Relaxed structures: Fm-3m LaS(100) on Fd-3m LiZn(110)

3 cells of LaS(100) on 2 of LiZn(110), with [011] along [1-10]; the film is strained by +3.6% and −2.3% in the plane and −0.1% along its normal. The learned potential PET-MAD placed the film on the substrate, for up to three pairs of terminations. DFT then relaxed up to 6 Å on each side of the interface, with the rest of the substrate held and the rest of the film rigid, and the same atoms of each slab alone.

The interface (12 La, 24 Li, 12 S and 24 Zn atoms), relaxed in r2SCAN+rVV10:
72
Lattice="4.2967 0 0 0 12.1528 0 0 0 35.84" pbc="T T F"
Li 2.149 2.916 6.655
Li 0.003 4.678 6.661
Li 2.149 8.993 6.655
Li 0.003 10.754 6.661
Zn 2.15 0.119 6.933
Zn 0.001 1.4 6.938
Zn 2.15 6.196 6.933
Zn 0.001 7.476 6.938
Zn 0 3.077 8.839
Zn 2.149 4.522 8.837
Zn 0 9.153 8.839
Zn 2.149 10.598 8.837
Li 2.15 1.594 9.005
Li 0.002 6.001 9.01
Li 2.15 7.671 9.005
Li 0.002 12.077 9.01
Zn 0.001 1.546 11.005
Li 2.15 3.075 11.032
Li 0.002 4.521 11.035
Zn 2.15 6.05 11.004
Zn 0.001 7.623 11.005
Li 2.15 9.151 11.032
Li 0.002 10.598 11.035
Zn 2.15 12.126 11.004
Li 2.15 1.48 13.087
Zn 2.15 4.603 13.116
Li 2.15 7.575 13.055
Zn 2.15 10.639 13.078
Zn 0.002 3.009 13.18
Li 0.002 6.13 13.152
Zn 0.002 9.105 13.186
Li 0.002 12.117 13.164
Li 2.151 9.112 15.043
Li 2.151 3.004 15.108
Zn 2.151 6.076 15.227
Zn 2.151 12.086 15.196
Li 0.002 4.63 15.314
Zn 0.002 1.465 15.35
Zn 0.002 7.591 15.466
Li 0.002 10.602 15.538
Li 2.151 1.497 17.173
Zn 2.151 4.451 17.245
Li 2.151 7.735 17.199
Zn 2.151 10.605 17.31
Zn 0.003 3.054 17.353
Li 0.003 0.128 17.923
Zn 0.003 9.261 17.905
Li 0.003 5.754 18.021
La 2.151 3.182 20.108
La 2.151 11.127 20.325
S 0.003 1.04 20.357
La 2.151 7.221 20.362
S 0.003 5.214 20.47
S 0.003 9.178 20.541
S 2.151 3.107 23.183
La 0.003 1.087 23.327
S 2.151 7.157 23.269
S 2.151 11.227 23.28
La 0.003 5.129 23.367
La 0.002 9.196 23.4
S 0 1.089 26.231
La 2.151 3.114 26.238
S 0 5.14 26.231
La 2.151 7.165 26.238
S 0 9.191 26.231
La 2.151 11.216 26.238
La 4.293 1.089 29.029
La 4.293 5.14 29.029
La 4.293 9.191 29.029
S 2.144 3.115 29.276
S 2.144 7.166 29.276
S 2.144 11.217 29.276

The strained slab of Fm-3m LaS(100) alone (12 La and 12 S atoms), relaxed in r2SCAN+rVV10:
24
Lattice="4.2967 0 0 0 12.1528 0 0 0 22.4" pbc="T T F"
S 0 1.07 6.704
S 0.001 5.122 6.706
S 0.001 9.172 6.705
La 2.15 3.095 6.949
La 2.15 7.146 6.949
La 2.15 11.198 6.949
La 0.007 1.069 9.748
S 2.152 3.095 9.745
La 0.006 5.119 9.748
S 2.152 7.146 9.745
La 0.005 9.172 9.748
S 2.152 11.197 9.746
S 0.005 1.066 12.651
La 2.156 3.091 12.659
S 0.005 5.117 12.651
La 2.156 7.142 12.659
S 0.005 9.168 12.651
La 2.156 11.193 12.659
La 0.002 1.066 15.449
La 0.002 5.117 15.449
La 0.002 9.168 15.449
S 2.149 3.092 15.696
S 2.149 7.143 15.696
S 2.149 11.194 15.696
